Relaxed structures: Sr3Lu4O9

In Sr3Lu4O9, one Lu atom in 8 (site 3 of 4) was replaced by Ti, Y or Zr. All runs used one cell of 32 atoms, in which the atoms and the lattice relaxed.

Sr3Lu4O9 (R3), relaxed in HSE06:
{"group": "R3", "cell": {"a": 5.868, "c": 24.797}, "sites": [["Lu", "3a", 0, 0, 0.1314], ["Lu", "3a", 0, 0, 0.257], ["Lu", "3a", 0, 0, 0.5704], ["Lu", "3a", 0, 0, 0.6952], ["O", "9b", 0.0051, 0.5875, 0.4145], ["O", "9b", 0.0122, 0.4134, 0.8558], ["O", "9b", 0.0731, 0.7171, 0.2979], ["Sr", "3a", 0, 0, 0.0001], ["Sr", "3a", 0, 0, 0.4328], ["Sr", "3a", 0, 0, 0.8291]]}

Sr3Lu4O9 (R3), relaxed in r2SCAN+rVV10:
{"group": "R3", "cell": {"a": 5.843, "c": 24.619}, "sites": [["Lu", "3a", 0, 0, 0.1313], ["Lu", "3a", 0, 0, 0.2569], ["Lu", "3a", 0, 0, 0.5703], ["Lu", "3a", 0, 0, 0.6952], ["O", "9b", 0.0051, 0.5842, 0.4145], ["O", "9b", 0.0115, 0.4153, 0.8558], ["O", "9b", 0.0749, 0.7199, 0.2983], ["Sr", "3a", 0, 0, 0.4315], ["Sr", "3a", 0, 0, 0.8297], ["Sr", "3a", 0, 0, 0.9999]]}

Ti substituting for Lu (site 3 of 4) in Sr3Lu4O9 (R3), 1 in 8, spin-polarized, relaxed in HSE06:
32
Lattice="-5.8322 0 0 2.9161 -5.0508 0 0 3.3672 16.3888" pbc="T T T"
Lu 0 -3.367 0.759
Sr -2.916 -1.684 1.554
O -1.714 -3.776 2.064
O 0.502 -1.679 2.064
O -1.705 0.404 2.064
Lu 0 0 3.361
Sr 0 -3.367 3.995
O 2.254 -3.534 4.918
O -0.982 -1.332 4.918
O -4.188 -0.185 4.918
Lu -2.916 -1.684 5.842
Ti 0 0 6.275
O -2.499 -3.374 7.425
O 1.244 -1.2 7.425
O -1.661 -0.477 7.425
Sr 0 -3.367 8.036
Lu -2.916 -1.684 8.897
Sr 0 0 9.552
O -1.685 -2.94 10.136
O 1.213 -2.121 10.136
O -2.444 0.01 10.136
Lu -2.916 1.684 11.418
Sr -2.916 -1.684 12.118
O -0.63 -1.798 12.987
O -3.96 0.354 12.987
O -1.243 1.445 12.987
Lu 0 0 13.999
Lu -2.916 1.684 14.491
O 0.511 -1.616 15.689
O -1.656 0.365 15.689
O -4.688 1.251 15.689
Sr 2.916 -1.684 16.386

Ti substituting for Lu (site 3 of 4) in Sr3Lu4O9 (R3), 1 in 8, spin-polarized, relaxed in PBEsol:
32
Lattice="-5.7907 0 0 2.8953 -5.0149 0 0 3.3432 16.2783" pbc="T T T"
Lu 0 -3.343 0.754
Sr -2.895 -1.672 1.544
O -1.696 -3.751 2.051
O 0.495 -1.67 2.051
O -1.694 0.407 2.051
Lu 0 0 3.337
Sr 0 -3.343 3.967
O 2.242 -3.508 4.888
O -0.979 -1.319 4.888
O -4.159 -0.188 4.888
Lu -2.895 -1.672 5.807
Ti 0 0 6.216
O -2.505 -3.361 7.379
O 1.237 -1.166 7.379
O -1.628 -0.489 7.379
Sr 0 -3.343 7.99
Lu -2.895 -1.672 8.839
Sr 0 0 9.465
O -1.67 -2.916 10.066
O 1.205 -2.11 10.066
O -2.43 0.011 10.066
Lu -2.895 1.672 11.343
Sr -2.895 -1.672 12.045
O -0.619 -1.782 12.895
O -3.938 0.355 12.895
O -1.234 1.427 12.895
Lu 0 0 13.906
Lu -2.895 1.672 14.395
O 0.503 -1.604 15.586
O -1.641 0.366 15.586
O -4.653 1.238 15.586
Sr 2.895 -1.672 16.273

Ti substituting for Lu (site 3 of 4) in Sr3Lu4O9 (R3), 1 in 8, spin-polarized, relaxed in r2SCAN:
32
Lattice="-5.8266 0 0 2.9133 -5.046 0 0 3.364 16.339" pbc="T T T"
Lu 0 -3.364 0.755
Sr -2.913 -1.682 1.57
O -1.7 -3.79 2.056
O 0.482 -1.679 2.056
O -1.694 0.422 2.056
Lu 0 0 3.35
Sr 0 -3.364 3.984
O 2.263 -3.521 4.895
O -0.996 -1.326 4.895
O -4.18 -0.199 4.895
Lu -2.913 -1.682 5.824
Ti 0 0 6.253
O -2.511 -3.373 7.406
O 1.247 -1.185 7.406
O -1.65 -0.487 7.406
Sr 0 -3.364 8.009
Lu -2.913 -1.682 8.87
Sr 0 0 9.539
O -1.675 -2.92 10.106
O 1.222 -2.136 10.106
O -2.46 0.01 10.106
Lu -2.913 1.682 11.385
Sr -2.913 -1.682 12.091
O -0.613 -1.791 12.94
O -3.969 0.364 12.94
O -1.244 1.427 12.94
Lu 0 0 13.956
Lu -2.913 1.682 14.448
O 0.496 -1.616 15.643
O -1.648 0.378 15.643
O -4.675 1.238 15.643
Sr -2.913 -1.682 16.331

Ti substituting for Lu (site 3 of 4) in Sr3Lu4O9 (R3), 1 in 8, spin-polarized, relaxed in r2SCAN+rVV10:
32
Lattice="-5.8077 0 0 2.9038 -5.0296 0 0 3.3531 16.286" pbc="T T T"
Lu 0 -3.353 0.753
Sr -2.904 -1.677 1.563
O -1.693 -3.778 2.049
O 0.479 -1.674 2.049
O -1.689 0.422 2.049
Lu 0 0 3.339
Sr 0 -3.353 3.972
O 2.252 -3.509 4.879
O -0.991 -1.325 4.879
O -4.165 -0.196 4.879
Lu -2.904 -1.677 5.804
Ti 0 0 6.234
O -2.501 -3.364 7.381
O 1.241 -1.182 7.381
O -1.644 -0.484 7.381
Sr 0 -3.353 7.977
Lu -2.904 -1.677 8.839
Sr 0 0 9.521
O -1.671 -2.909 10.075
O 1.22 -2.128 10.075
O -2.453 0.008 10.075
Lu -2.904 1.677 11.347
Sr -2.904 -1.677 12.055
O -0.611 -1.782 12.895
O -3.959 0.362 12.895
O -1.238 1.421 12.895
Lu 0 0 13.913
Lu -2.904 1.677 14.4
O 0.494 -1.611 15.591
O -1.643 0.378 15.591
O -4.659 1.234 15.591
Sr -2.904 -1.677 16.278

Y substituting for Lu (site 3 of 4) in Sr3Lu4O9 (R3), 1 in 8, relaxed in HSE06:
32
Lattice="-5.8775 0 0 2.9388 -5.0901 0 0 3.3934 16.5559" pbc="T T T"
Lu 0 -3.393 0.706
O 1.198 -4.66 2.01
O -1.696 -3.797 2.01
O 0.498 -1.723 2.01
Sr -2.939 -1.697 2.479
Lu 0 0 3.249
Sr 0 -3.393 4.022
O 2.398 -3.446 4.678
O -1.154 -1.29 4.678
O -4.184 -0.354 4.678
Lu -2.939 -1.697 5.883
Y 0 0 6.384
O -2.295 -3.253 7.401
O 1.269 -1.476 7.401
O -1.913 -0.361 7.401
Sr -2.939 1.697 8.303
Lu -2.939 -1.697 8.99
O -1.745 -2.969 10.303
O 1.24 -2.094 10.303
O -2.434 -0.027 10.303
Sr 0 0 10.778
Lu -2.939 1.697 11.546
Sr -2.939 -1.697 12.313
O -0.543 -1.758 12.976
O -4.083 0.409 12.976
O -1.251 1.349 12.976
Lu 0 0 14.169
Lu -2.939 1.697 14.661
O 0.616 -1.581 15.674
O -1.677 0.257 15.674
O 1.061 1.324 15.674
Sr 2.939 -1.697 16.552

Y substituting for Lu (site 3 of 4) in Sr3Lu4O9 (R3), 1 in 8, relaxed in PBEsol:
32
Lattice="-5.8406 0 0 2.9203 -5.0582 0 0 3.3721 16.4265" pbc="T T T"
Lu 0 -3.372 0.699
O 1.191 -4.626 1.992
O -1.682 -3.776 1.992
O 0.491 -1.714 1.992
Sr -2.92 -1.686 2.453
Lu 0 0 3.218
Sr 0 -3.372 3.998
O 2.391 -3.42 4.634
O -1.154 -1.277 4.634
O -4.158 -0.361 4.634
Lu -2.92 -1.686 5.835
Y 0 0 6.332
O -2.279 -3.23 7.349
O 1.263 -1.469 7.349
O -1.904 -0.359 7.349
Sr -2.92 1.686 8.239
Lu -2.92 -1.686 8.921
O -1.734 -2.946 10.225
O 1.236 -2.084 10.225
O -2.423 -0.029 10.225
Sr 0 0 10.691
Lu -2.92 1.686 11.454
Sr -2.92 -1.686 12.226
O -0.532 -1.744 12.873
O -4.064 0.411 12.873
O -1.245 1.333 12.873
Lu 0 0 14.057
Lu -2.92 1.686 14.547
O 0.608 -1.573 15.556
O -1.666 0.26 15.556
O 1.059 1.313 15.556
Sr -2.92 -1.686 16.417

Y substituting for Lu (site 3 of 4) in Sr3Lu4O9 (R3), 1 in 8, relaxed in r2SCAN:
32
Lattice="-5.8738 0 0 2.9369 -5.0869 0 0 3.3912 16.5056" pbc="T T T"
Lu 0 -3.391 0.704
O 1.207 -4.641 2.001
O -1.685 -3.812 2.001
O 0.479 -1.721 2.001
Sr -2.937 -1.696 2.451
Lu 0 0 3.235
Sr 0 -3.391 4.019
O 2.411 -3.438 4.656
O -1.165 -1.28 4.656
O -4.183 -0.369 4.656
Lu -2.937 -1.696 5.863
Y 0 0 6.362
O -2.299 -3.248 7.385
O 1.274 -1.472 7.385
O -1.912 -0.367 7.385
Sr -2.937 1.696 8.282
Lu -2.937 -1.696 8.965
O -1.736 -2.951 10.275
O 1.249 -2.108 10.275
O -2.45 -0.028 10.275
Sr 0 0 10.734
Lu -2.937 1.696 11.513
Sr -2.937 -1.696 12.288
O -0.529 -1.754 12.937
O -4.091 0.419 12.937
O -1.254 1.335 12.937
Lu 0 0 14.126
Lu -2.937 1.696 14.616
O 0.601 -1.584 15.631
O -1.672 0.271 15.631
O 1.071 1.313 15.631
Sr -2.937 -1.696 16.497

Y substituting for Lu (site 3 of 4) in Sr3Lu4O9 (R3), 1 in 8, relaxed in r2SCAN+rVV10:
32
Lattice="-5.8552 0 0 2.9276 -5.0708 0 0 3.3805 16.4462" pbc="T T T"
Lu 0 -3.381 0.7
O 1.203 -4.626 1.994
O -1.68 -3.8 1.994
O 0.477 -1.716 1.994
Sr -2.928 -1.69 2.432
Lu 0 0 3.222
Sr 0 -3.381 4.009
O 2.403 -3.426 4.639
O -1.162 -1.276 4.639
O -4.169 -0.368 4.639
Lu -2.928 -1.69 5.84
Y 0 0 6.338
O -2.29 -3.238 7.361
O 1.268 -1.469 7.361
O -1.906 -0.364 7.361
Sr -2.928 1.69 8.252
Lu -2.928 -1.69 8.932
O -1.731 -2.942 10.239
O 1.245 -2.101 10.239
O -2.442 -0.028 10.239
Sr 0 0 10.688
Lu -2.928 1.69 11.47
Sr -2.928 -1.69 12.249
O -0.528 -1.748 12.891
O -4.078 0.417 12.891
O -1.25 1.331 12.891
Lu 0 0 14.075
Lu -2.928 1.69 14.562
O 0.601 -1.58 15.578
O -1.669 0.27 15.578
O 1.068 1.31 15.578
Sr -2.928 -1.69 16.436

Zr substituting for Lu (site 3 of 4) in Sr3Lu4O9 (R3), 1 in 8, spin-polarized, relaxed in HSE06:
32
Lattice="-5.8474 0 0 2.9237 -5.064 0 0 3.376 16.5494" pbc="T T T"
Lu 0 -3.376 0.789
Sr -2.924 -1.688 1.383
O -1.742 -3.739 2.048
O 0.557 -1.686 2.048
O -1.738 0.361 2.048
Lu 0 0 3.249
Sr 0 -3.376 3.999
O 2.287 -3.567 4.909
O -0.978 -1.3 4.909
O -4.233 -0.197 4.909
Lu -2.924 -1.688 5.823
Zr 0 0 6.383
O -2.391 -3.323 7.376
O 1.241 -1.332 7.376
O -1.774 -0.409 7.376
Sr 0 -3.376 8.252
Lu -2.924 -1.688 9.007
O -1.722 -2.949 10.237
O 1.231 -2.098 10.237
O -2.432 -0.017 10.237
Sr 0 0 10.873
Lu -2.924 1.688 11.494
Sr -2.924 -1.688 12.377
O -0.32 -1.71 12.923
O -4.206 0.578 12.923
O -1.321 1.132 12.923
Lu 0 0 14.256
Lu -2.924 1.688 14.567
O -0.338 -1.661 15.895
O -4.24 0.538 15.895
O -1.27 1.123 15.895
Sr -2.924 -1.688 16.431

Zr substituting for Lu (site 3 of 4) in Sr3Lu4O9 (R3), 1 in 8, spin-polarized, relaxed in PBEsol:
32
Lattice="-5.8097 0 0 2.9049 -5.0314 0 0 3.3542 16.4288" pbc="T T T"
Lu 0 -3.354 0.781
Sr -2.905 -1.677 1.377
O -1.73 -3.72 2.031
O 0.548 -1.673 2.031
O -1.723 0.361 2.031
Lu 0 0 3.226
Sr 0 -3.354 3.97
O 2.272 -3.537 4.868
O -0.978 -1.295 4.868
O -4.2 -0.199 4.868
Lu -2.905 -1.677 5.779
Zr 0 0 6.344
O -2.373 -3.292 7.333
O 1.24 -1.33 7.333
O -1.772 -0.409 7.333
Sr 0 -3.354 8.182
Lu -2.905 -1.677 8.939
O -1.713 -2.933 10.163
O 1.222 -2.082 10.163
O -2.414 -0.017 10.163
Sr 0 0 10.786
Lu -2.905 1.677 11.409
Sr -2.905 -1.677 12.283
O -0.33 -1.697 12.829
O -4.175 0.563 12.829
O -1.305 1.134 12.829
Lu 0 0 14.157
Lu -2.905 1.677 14.454
O -0.34 -1.654 15.78
O -4.208 0.533 15.78
O -1.262 1.121 15.78
Sr -2.905 -1.677 16.315

Zr substituting for Lu (site 3 of 4) in Sr3Lu4O9 (R3), 1 in 8, spin-polarized, relaxed in r2SCAN:
32
Lattice="-5.8431 0 0 2.9216 -5.0603 0 0 3.3735 16.5068" pbc="T T T"
Lu 0 -3.374 0.782
Sr -2.922 -1.687 1.398
O -1.734 -3.751 2.039
O 0.54 -1.683 2.039
O -1.728 0.374 2.039
Lu 0 0 3.238
Sr 0 -3.374 3.99
O 2.296 -3.554 4.886
O -0.992 -1.295 4.886
O -4.226 -0.212 4.886
Lu -2.922 -1.687 5.808
Zr 0 0 6.372
O -2.395 -3.315 7.366
O 1.248 -1.328 7.366
O -1.774 -0.416 7.366
Sr 0 -3.374 8.233
Lu -2.922 -1.687 8.986
O -1.712 -2.934 10.212
O 1.237 -2.11 10.212
O -2.446 -0.016 10.212
Sr 0 0 10.83
Lu -2.922 1.687 11.469
Sr -2.922 -1.687 12.353
O -0.315 -1.707 12.889
O -4.207 0.581 12.889
O -1.321 1.127 12.889
Lu 0 0 14.219
Lu -2.922 1.687 14.53
O -0.323 -1.662 15.853
O -4.243 0.551 15.853
O -1.278 1.11 15.853
Sr -2.922 -1.687 16.387

Zr substituting for Lu (site 3 of 4) in Sr3Lu4O9 (R3), 1 in 8, spin-polarized, relaxed in r2SCAN+rVV10:
32
Lattice="-5.8237 0 0 2.9119 -5.0435 0 0 3.3623 16.4515" pbc="T T T"
Lu 0 -3.362 0.78
Sr -2.912 -1.681 1.395
O -1.729 -3.738 2.035
O 0.539 -1.678 2.035
O -1.722 0.372 2.035
Lu 0 0 3.228
Sr 0 -3.362 3.975
O 2.286 -3.541 4.869
O -0.988 -1.293 4.869
O -4.21 -0.209 4.869
Lu -2.912 -1.681 5.786
Zr 0 0 6.353
O -2.386 -3.303 7.345
O 1.244 -1.326 7.345
O -1.77 -0.415 7.345
Sr 0 -3.362 8.2
Lu -2.912 -1.681 8.953
O -1.708 -2.926 10.177
O 1.232 -2.101 10.177
O -2.436 -0.016 10.177
Sr 0 0 10.787
Lu -2.912 1.681 11.428
Sr -2.912 -1.681 12.31
O -0.312 -1.701 12.845
O -4.195 0.58 12.845
O -1.317 1.121 12.845
Lu 0 0 14.174
Lu -2.912 1.681 14.478
O -0.324 -1.658 15.803
O -4.226 0.548 15.803
O -1.274 1.109 15.803
Sr -2.912 -1.681 16.332
